Relaxed structures from a DFT study of these cases:
- cleavage on the (311) plane of Si (Fd-3m)
- the (311) surface of Si (Fd-3m)

They can include metastable forms, forms that only their symmetry keeps from distorting, and reference structures, such as a clean host or a free molecule. Many lattices were held, and may come from another functional. Learned potentials proposed many of the starting structures, and made any amorphous part.

A slab (22 Si atoms), relaxed in r2SCAN with the first 6 atoms held:
22
Lattice="3.8467 0 0 1.9233 6.379 0 0 0 29.3" pbc="T T F"
Si 3.847 4.639 12.811
Si 3.847 2.32 13.221
Si 1.923 1.74 14.451
Si 3.847 5.799 14.861
Si 1.923 5.219 16.091
Si 1.923 2.9 16.501
Si 3.847 3.619 6.051
Si 3.847 1.613 7.112
Si 1.923 0.532 7.881
Si 3.847 4.548 8.234
Si 1.923 4.065 9.513
Si 1.923 1.749 9.949
Si 3.847 1.151 11.178
Si 1.923 5.21 11.577
Si 3.847 2.329 17.735
Si 3.847 0.009 18.134
Si 3.847 5.79 19.363
Si 3.847 3.473 19.799
Si 1.923 2.99 21.078
Si 1.923 0.628 21.432
Si 1.923 5.926 22.2
Si 1.923 3.92 23.261

A slab (22 Si atoms), relaxed in r2SCAN with the first 6 atoms held:
22
Lattice="3.8467 0 0 1.9233 6.379 0 0 0 30.1" pbc="T T F"
Si 3.846 2.32 12.811
Si 1.923 1.74 14.041
Si 3.846 5.799 14.451
Si 1.923 5.219 15.681
Si 1.923 2.9 16.091
Si 3.846 2.32 17.321
Si 3.846 2.008 7.032
Si 1.923 0.675 7.335
Si 3.846 4.424 7.788
Si 1.923 4.074 9.119
Si 1.923 1.737 9.521
Si 3.846 1.159 10.766
Si 1.923 5.227 11.168
Si 3.846 4.638 12.396
Si 3.846 0.001 17.737
Si 3.846 5.792 18.966
Si 3.846 3.481 19.366
Si 1.923 2.904 20.611
Si 1.923 0.567 21.014
Si 3.846 0.219 22.346
Si 1.923 3.968 22.795
Si 3.846 2.636 23.109

A slab (88 Si atoms), relaxed in r2SCAN with the first 24 atoms held:
88
Lattice="7.6933 0 0 3.8467 12.7579 0 0 0 30.1" pbc="T T F"
Si 3.847 2.32 12.811
Si 7.693 2.32 12.811
Si 5.77 8.699 12.811
Si 9.617 8.699 12.811
Si 1.923 1.74 14.041
Si 5.77 1.74 14.041
Si 3.847 8.119 14.041
Si 7.693 8.119 14.041
Si 3.847 5.799 14.451
Si 7.693 5.799 14.451
Si 5.77 12.178 14.451
Si 9.617 12.178 14.451
Si 1.923 5.219 15.681
Si 5.77 5.219 15.681
Si 3.847 11.598 15.681
Si 7.693 11.598 15.681
Si 1.923 2.9 16.091
Si 5.77 2.9 16.091
Si 3.847 9.278 16.091
Si 7.693 9.278 16.091
Si 3.847 2.32 17.321
Si 7.693 2.32 17.321
Si 5.77 8.699 17.321
Si 9.617 8.699 17.321
Si 3.847 2.006 7.03
Si 7.693 2.006 7.03
Si 5.77 8.385 7.03
Si 9.617 8.385 7.03
Si 1.923 0.675 7.337
Si 5.77 0.675 7.337
Si 3.847 7.054 7.337
Si 7.693 7.054 7.337
Si 3.847 4.424 7.787
Si 7.693 4.424 7.787
Si 5.77 10.803 7.787
Si 9.617 10.803 7.787
Si 1.923 4.074 9.117
Si 5.77 4.074 9.117
Si 3.847 10.452 9.117
Si 7.693 10.452 9.117
Si 1.923 1.737 9.521
Si 5.77 1.737 9.521
Si 3.847 8.116 9.521
Si 7.693 8.116 9.521
Si 3.847 1.158 10.766
Si 7.693 1.158 10.766
Si 5.77 7.537 10.766
Si 9.617 7.537 10.766
Si 1.923 5.226 11.167
Si 5.77 5.226 11.167
Si 3.847 11.605 11.167
Si 7.693 11.605 11.167
Si 3.847 4.638 12.396
Si 7.693 4.638 12.396
Si 5.77 11.017 12.396
Si 9.617 11.017 12.396
Si 0 0.001 17.736
Si 3.847 0.001 17.736
Si 1.923 6.38 17.736
Si 5.77 6.38 17.736
Si 3.847 5.792 18.966
Si 7.693 5.792 18.966
Si 5.77 12.171 18.966
Si 9.617 12.171 18.966
Si 3.847 3.481 19.366
Si 7.693 3.481 19.366
Si 5.77 9.86 19.366
Si 9.617 9.86 19.366
Si 1.923 2.902 20.611
Si 5.77 2.902 20.611
Si 3.847 9.281 20.611
Si 7.693 9.281 20.611
Si 1.923 0.566 21.015
Si 5.77 0.566 21.015
Si 3.847 6.945 21.015
Si 7.693 6.945 21.015
Si 3.847 0.215 22.345
Si 7.693 0.215 22.345
Si 5.77 6.594 22.345
Si 9.617 6.594 22.345
Si 1.923 3.964 22.795
Si 5.77 3.964 22.795
Si 3.847 10.343 22.795
Si 7.693 10.343 22.795
Si 3.847 2.634 23.102
Si 7.693 2.634 23.102
Si 5.77 9.013 23.102
Si 9.617 9.013 23.102

A slab (88 Si atoms), relaxed in r2SCAN with the first 20 atoms held:
88
Lattice="7.6933 0 0 3.8467 12.7579 0 0 0 30.5" pbc="T T F"
Si 3.847 2.32 13.221
Si 7.693 2.32 13.221
Si 5.77 8.699 13.221
Si 9.617 8.699 13.221
Si 1.923 1.74 14.451
Si 5.77 1.74 14.451
Si 3.847 8.119 14.451
Si 7.693 8.119 14.451
Si 3.847 5.799 14.861
Si 7.693 5.799 14.861
Si 5.77 12.178 14.861
Si 9.617 12.178 14.861
Si 1.923 5.219 16.091
Si 5.77 5.219 16.091
Si 3.847 11.598 16.091
Si 7.693 11.598 16.091
Si 1.923 2.9 16.501
Si 5.77 2.9 16.501
Si 3.847 9.278 16.501
Si 7.693 9.278 16.501
Si 6.98 3.956 6.022
Si 6.526 9.585 6.249
Si 8.004 5.947 6.769
Si 8.834 9.473 6.771
Si 9.826 7.445 6.919
Si 7.834 2.043 7.092
Si 4.005 2.112 7.412
Si 6.481 7.589 7.556
Si 2.075 0.809 7.821
Si 5.919 0.826 7.843
Si 4.183 6.758 7.861
Si 5.957 11.098 8.091
Si 9.663 11.143 8.218
Si 7.698 4.173 8.389
Si 3.929 4.369 8.358
Si 3.961 10.457 9.327
Si 7.737 10.572 9.531
Si 1.992 3.996 9.623
Si 5.792 4.008 9.721
Si 7.529 8.191 9.736
Si 3.812 8.078 9.853
Si 1.997 1.694 10.028
Si 5.806 1.698 10.06
Si 9.501 7.611 11.042
Si 3.888 1.086 11.245
Si 7.75 1.081 11.207
Si 5.729 7.616 11.159
Si 3.898 11.511 11.501
Si 1.9 5.297 11.569
Si 5.76 5.306 11.645
Si 7.734 11.553 11.646
Si 3.822 4.66 12.809
Si 7.694 4.655 12.812
Si 5.783 10.999 12.82
Si 9.677 10.999 12.814
Si 7.697 2.281 17.677
Si 5.768 8.698 17.732
Si 9.618 8.69 17.707
Si 3.844 2.33 17.77
Si 1.938 6.374 18.145
Si 5.76 6.366 18.148
Si 11.536 12.751 18.138
Si 3.857 0.011 18.161
Si 7.702 5.747 19.324
Si 3.844 5.772 19.404
Si 5.764 12.244 19.397
Si 9.627 12.232 19.423
Si 7.71 3.422 19.705
Si 9.622 9.883 19.737
Si 5.764 9.918 19.759
Si 3.833 3.467 19.869
Si 3.866 9.211 20.914
Si 7.682 9.257 20.918
Si 5.822 2.947 21.046
Si 1.873 2.918 21.112
Si 7.636 6.834 21.413
Si 3.935 6.935 21.44
Si 5.798 0.611 21.544
Si 1.856 0.493 21.566
Si 6.505 4.668 22.532
Si 7.722 12.573 22.602
Si 8.834 4.653 22.661
Si 9.64 6.885 22.704
Si 3.141 10.382 22.783
Si 11.461 12.63 22.807
Si 8.317 10.347 22.859
Si 5.773 6.796 22.961
Si 9.599 8.894 24.191

A slab (88 Si atoms, net moment 2 μB), relaxed in r2SCAN with the first 20 atoms held:
88
Lattice="7.6933 0 0 3.8467 12.7579 0 0 0 30.5" pbc="T T F"
Si 3.847 2.32 13.221
Si 7.693 2.32 13.221
Si 5.77 8.699 13.221
Si 9.617 8.699 13.221
Si 1.923 1.74 14.451
Si 5.77 1.74 14.451
Si 3.847 8.119 14.451
Si 7.693 8.119 14.451
Si 3.847 5.799 14.861
Si 7.693 5.799 14.861
Si 5.77 12.178 14.861
Si 9.617 12.178 14.861
Si 1.923 5.219 16.091
Si 5.77 5.219 16.091
Si 3.847 11.598 16.091
Si 7.693 11.598 16.091
Si 1.923 2.9 16.501
Si 5.77 2.9 16.501
Si 3.847 9.278 16.501
Si 7.693 9.278 16.501
Si 7.035 3.933 6.022
Si 6.545 9.581 6.299
Si 8.025 5.939 6.822
Si 8.822 9.493 6.819
Si 9.855 7.429 6.902
Si 7.834 2.008 7.085
Si 3.983 2.145 7.118
Si 6.491 7.566 7.583
Si 2.1 0.847 7.826
Si 5.863 0.882 7.84
Si 4.191 6.724 7.876
Si 5.952 11.142 8.091
Si 9.663 11.202 8.215
Si 3.933 4.323 8.311
Si 7.708 4.145 8.397
Si 3.953 10.479 9.321
Si 7.733 10.579 9.525
Si 2.014 3.975 9.619
Si 5.778 4.003 9.707
Si 3.796 8.094 9.842
Si 7.505 8.197 9.764
Si 2.005 1.677 10.034
Si 5.827 1.694 10.058
Si 9.494 7.602 11.044
Si 3.903 1.088 11.244
Si 7.759 1.091 11.213
Si 5.705 7.613 11.165
Si 3.905 11.52 11.504
Si 1.902 5.285 11.56
Si 5.761 5.296 11.633
Si 7.744 11.557 11.649
Si 3.823 4.661 12.807
Si 7.695 4.655 12.81
Si 5.789 10.998 12.818
Si 9.685 10.997 12.813
Si 7.694 2.306 17.696
Si 5.768 8.691 17.733
Si 9.62 8.677 17.692
Si 3.844 2.332 17.772
Si 7.689 0.01 18.141
Si 1.941 6.363 18.143
Si 3.852 0.014 18.154
Si 5.771 6.355 18.156
Si 3.847 5.762 19.402
Si 7.716 5.765 19.351
Si 5.762 12.246 19.394
Si 9.623 12.211 19.397
Si 5.737 9.93 19.747
Si 9.619 9.87 19.708
Si 7.729 3.43 19.75
Si 3.832 3.456 19.878
Si 3.841 9.203 20.908
Si 7.664 9.269 20.86
Si 5.814 2.906 21.05
Si 1.887 2.897 21.148
Si 3.91 6.919 21.439
Si 7.641 6.977 21.358
Si 5.796 0.582 21.51
Si 1.911 0.484 21.57
Si 6.584 4.591 22.495
Si 9.592 6.769 22.66
Si 3.787 12.54 22.702
Si 7.759 12.566 22.663
Si 3.137 10.297 22.841
Si 8.356 10.311 22.825
Si 8.903 4.464 22.858
Si 5.801 6.686 22.866
Si 9.569 8.777 24.151

A slab (44 Si atoms), relaxed in r2SCAN with the first 12 atoms held:
44
Lattice="1.9233 6.379 0 -7.6933 0 0 0 0 30.1" pbc="T T F"
Si -3.848 2.32 12.811
Si -0.001 2.32 12.811
Si -5.771 1.74 14.041
Si -1.924 1.74 14.041
Si -3.848 5.799 14.451
Si -0.001 5.799 14.451
Si -5.771 5.22 15.681
Si -1.924 5.22 15.681
Si -5.771 2.9 16.091
Si -1.924 2.9 16.091
Si -3.848 2.32 17.321
Si -0.001 2.32 17.321
Si -3.847 2.01 7.014
Si -0.004 2.001 7.049
Si -5.768 0.673 7.337
Si -1.93 0.673 7.333
Si -3.847 4.43 7.791
Si -0.002 4.419 7.782
Si -5.773 4.074 9.117
Si -1.923 4.075 9.118
Si -5.772 1.736 9.521
Si -1.924 1.738 9.519
Si -3.847 1.159 10.765
Si -0.002 1.16 10.765
Si -5.772 5.228 11.166
Si -1.923 5.228 11.167
Si -3.848 4.639 12.395
Si -0.001 4.639 12.396
Si -3.847 0.002 17.735
Si -0.001 0.001 17.737
Si -3.846 5.793 18.966
Si -0.002 5.791 18.965
Si -3.848 3.481 19.365
Si -0.004 3.481 19.367
Si -5.771 2.906 20.608
Si -1.929 2.902 20.614
Si -5.765 0.567 21.016
Si -1.929 0.566 21.012
Si -0.002 0.21 22.335
Si -3.845 0.224 22.355
Si -5.777 3.969 22.79
Si -1.913 3.967 22.799
Si -3.842 2.647 23.064
Si -0.001 2.626 23.151

A slab (88 Si atoms), relaxed in r2SCAN with the first 20 atoms held:
88
Lattice="7.6933 0 0 3.8467 12.7579 0 0 0 30.5" pbc="T T F"
Si 3.847 2.32 13.221
Si 7.693 2.32 13.221
Si 5.77 8.699 13.221
Si 9.617 8.699 13.221
Si 1.923 1.74 14.451
Si 5.77 1.74 14.451
Si 3.847 8.119 14.451
Si 7.693 8.119 14.451
Si 3.847 5.799 14.861
Si 7.693 5.799 14.861
Si 5.77 12.178 14.861
Si 9.617 12.178 14.861
Si 1.923 5.219 16.091
Si 5.77 5.219 16.091
Si 3.847 11.598 16.091
Si 7.693 11.598 16.091
Si 1.923 2.9 16.501
Si 5.77 2.9 16.501
Si 3.847 9.278 16.501
Si 7.693 9.278 16.501
Si 10.304 9.757 6.389
Si 5.765 7.458 6.574
Si 7.667 2.194 6.813
Si 4.901 9.54 6.863
Si 9.7 7.703 7.144
Si 3.843 1.968 7.519
Si 3.93 6.597 7.74
Si 1.776 0.926 7.823
Si 5.888 0.886 7.844
Si 7.66 6.774 7.819
Si 9.67 11.208 8.164
Si 5.751 11.266 8.179
Si 7.696 4.336 8.266
Si 3.853 4.269 8.381
Si 7.702 10.5 9.34
Si 3.844 10.477 9.458
Si 1.887 4.046 9.644
Si 5.818 4.029 9.648
Si 3.8 8.06 9.796
Si 7.672 8.113 9.831
Si 1.94 1.748 10.049
Si 5.785 1.733 10.056
Si 5.738 7.597 11.117
Si 9.594 7.595 11.133
Si 3.859 1.113 11.218
Si 7.711 1.08 11.219
Si 7.71 11.541 11.512
Si 1.915 5.285 11.61
Si 5.769 5.285 11.604
Si 3.877 11.526 11.599
Si 3.846 4.656 12.81
Si 7.689 4.656 12.813
Si 5.807 11 12.811
Si 9.618 11.002 12.802
Si 7.686 2.285 17.672
Si 5.788 8.705 17.733
Si 3.853 2.326 17.78
Si 9.593 8.699 17.754
Si 7.66 0.013 18.106
Si 1.963 6.36 18.131
Si 5.769 6.367 18.144
Si 3.835 0.014 18.163
Si 7.724 5.647 19.229
Si 3.866 5.716 19.38
Si 9.62 12.238 19.402
Si 5.71 12.327 19.387
Si 7.733 3.35 19.738
Si 5.665 10.012 19.682
Si 9.511 9.896 19.792
Si 3.882 3.424 19.917
Si 3.792 9.302 20.863
Si 1.908 2.887 21.146
Si 5.872 2.884 21.137
Si 7.521 10.019 21.128
Si 3.881 7.007 21.313
Si 7.821 6.417 21.399
Si 1.821 0.474 21.621
Si 5.944 0.459 21.58
Si 7.747 12.155 22.219
Si 5.851 6.859 22.593
Si 9.702 6.933 22.738
Si 6.636 4.62 22.77
Si 8.953 4.652 22.754
Si 3.982 10.223 22.969
Si 3.88 12.654 23.074
Si 6.119 9.15 23.203
Si 8.113 10.195 23.572
Si 9.994 8.924 24.173
